Relaxed crystal structures

Er2(SeO3)3 (P-1), relaxed in r2SCAN:
{"group": "P-1", "cell": {"a": 6.954, "b": 8.012, "c": 8.899, "alpha": 71.43, "beta": 70.02, "gamma": 66.15}, "sites": [["Er", "2i", 0.1652, 0.2739, 0.4099], ["Er", "2i", 0.2419, 0.7376, 0.7953], ["Se", "2i", 0.0733, 0.2235, 0.8027], ["Se", "2i", 0.3531, 0.2514, 0.0343], ["Se", "2i", 0.3869, 0.7624, 0.4105], ["O", "2i", 0.0176, 0.5941, 0.3498], ["O", "2i", 0.0919, 0.2886, 0.1513], ["O", "2i", 0.1387, 0.0572, 0.694], ["O", "2i", 0.15, 0.7938, 0.0501], ["O", "2i", 0.1559, 0.7497, 0.5604], ["O", "2i", 0.3294, 0.4378, 0.8809], ["O", "2i", 0.3427, 0.9904, 0.3461], ["O", "2i", 0.4327, 0.3085, 0.1679], ["O", "2i", 0.4651, 0.2936, 0.4486]]}

Sm2(SeO3)3 (P-1), relaxed in r2SCAN:
{"group": "P-1", "cell": {"a": 6.991, "b": 7.946, "c": 9.102, "alpha": 69.93, "beta": 75.75, "gamma": 63.93}, "sites": [["Sm", "2i", 0.127, 0.3507, 0.3228], ["Sm", "2i", 0.2726, 0.6883, 0.8704], ["Se", "2i", 0.0475, 0.8243, 0.2543], ["Se", "2i", 0.3111, 0.2345, 0.9641], ["Se", "2i", 0.3705, 0.7812, 0.4879], ["O", "2i", 0.0388, 0.3333, 0.5935], ["O", "2i", 0.1087, 0.2182, 0.1074], ["O", "2i", 0.1399, 0.7895, 0.6146], ["O", "2i", 0.1736, 0.0196, 0.8364], ["O", "2i", 0.178, 0.6629, 0.1427], ["O", "2i", 0.1999, 0.4376, 0.8209], ["O", "2i", 0.3322, 0.0135, 0.4145], ["O", "2i", 0.4023, 0.3439, 0.0529], ["O", "2i", 0.469, 0.3148, 0.3609]]}

Er2(SeO3)3 (P-1), relaxed in r2SCAN:
{"group": "P-1", "cell": {"a": 6.823, "b": 7.825, "c": 8.904, "alpha": 69.01, "beta": 75.96, "gamma": 63.52}, "sites": [["Er", "2i", 0.1209, 0.3489, 0.3259], ["Er", "2i", 0.2703, 0.6849, 0.8696], ["Se", "2i", 0.0573, 0.8214, 0.2439], ["Se", "2i", 0.3177, 0.2367, 0.959], ["Se", "2i", 0.3717, 0.7823, 0.4897], ["O", "2i", 0.03, 0.3299, 0.5889], ["O", "2i", 0.1053, 0.2426, 0.1066], ["O", "2i", 0.1331, 0.8015, 0.6178], ["O", "2i", 0.1744, 0.0075, 0.8425], ["O", "2i", 0.1576, 0.651, 0.1381], ["O", "2i", 0.2171, 0.4406, 0.8015], ["O", "2i", 0.3384, 0.018, 0.4056], ["O", "2i", 0.4259, 0.3463, 0.0359], ["O", "2i", 0.4644, 0.3187, 0.3521]]}

Tl2(IO3)3 (P-1), relaxed in r2SCAN:
{"group": "P-1", "cell": {"a": 7.129, "b": 7.147, "c": 10.664, "alpha": 87.61, "beta": 72.51, "gamma": 72.22}, "sites": [["Tl", "1a", 0, 0, 0], ["Tl", "1e", 0.5, 0.5, 0], ["Tl", "2i", 0.1652, 0.0381, 0.5979], ["I", "2i", 0.034, 0.5246, 0.8108], ["I", "2i", 0.4129, 0.4474, 0.3686], ["I", "2i", 0.4463, 0.9645, 0.1926], ["O", "2i", 0.0426, 0.5487, 0.3213], ["O", "2i", 0.081, 0.2112, 0.1817], ["O", "2i", 0.1577, 0.5466, 0.0491], ["O", "2i", 0.2859, 0.1461, 0.8118], ["O", "2i", 0.3219, 0.8375, 0.326], ["O", "2i", 0.3384, 0.5608, 0.61], ["O", "2i", 0.4145, 0.1987, 0.4112], ["O", "2i", 0.4335, 0.827, 0.0536], ["O", "2i", 0.4665, 0.6195, 0.8097]]}

RbTl3(IO3)6 (P-1), relaxed in r2SCAN:
{"group": "P-1", "cell": {"a": 7.134, "b": 7.158, "c": 10.671, "alpha": 87.55, "beta": 72.67, "gamma": 71.95}, "sites": [["Rb", "1a", 0, 0, 0], ["Tl", "1e", 0.5, 0.5, 0], ["Tl", "2i", 0.1674, 0.0394, 0.595], ["I", "2i", 0.0331, 0.5233, 0.8105], ["I", "2i", 0.4145, 0.4474, 0.368], ["I", "2i", 0.4458, 0.9643, 0.1928], ["O", "2i", 0.0437, 0.5496, 0.3215], ["O", "2i", 0.0825, 0.213, 0.1817], ["O", "2i", 0.1569, 0.5491, 0.0497], ["O", "2i", 0.2867, 0.1465, 0.8115], ["O", "2i", 0.322, 0.8381, 0.3264], ["O", "2i", 0.3375, 0.5614, 0.6098], ["O", "2i", 0.4161, 0.199, 0.4108], ["O", "2i", 0.4312, 0.8274, 0.0544], ["O", "2i", 0.4645, 0.6202, 0.81]]}

Pr3Re2O9 (P-1), relaxed in r2SCAN:
{"group": "P-1", "cell": {"a": 5.641, "b": 6.829, "c": 11.088, "alpha": 77.17, "beta": 75.48, "gamma": 68.89}, "sites": [["Pr", "2i", 0.0028, 0.2256, 0.2706], ["Pr", "2i", 0.2235, 0.1622, 0.8826], ["Pr", "2i", 0.2836, 0.5939, 0.3794], ["Re", "2i", 0.3569, 0.1215, 0.5708], ["Re", "2i", 0.489, 0.611, 0.909], ["O", "2i", 0.0661, 0.1128, 0.711], ["O", "2i", 0.1117, 0.2522, 0.4623], ["O", "2i", 0.1435, 0.8099, 0.9366], ["O", "2i", 0.1788, 0.5122, 0.1891], ["O", "2i", 0.3014, 0.4166, 0.5911], ["O", "2i", 0.3591, 0.4766, 0.8172], ["O", "2i", 0.3778, 0.8177, 0.5798], ["O", "2i", 0.3883, 0.1718, 0.0726], ["O", "2i", 0.4124, 0.9396, 0.3144]]}
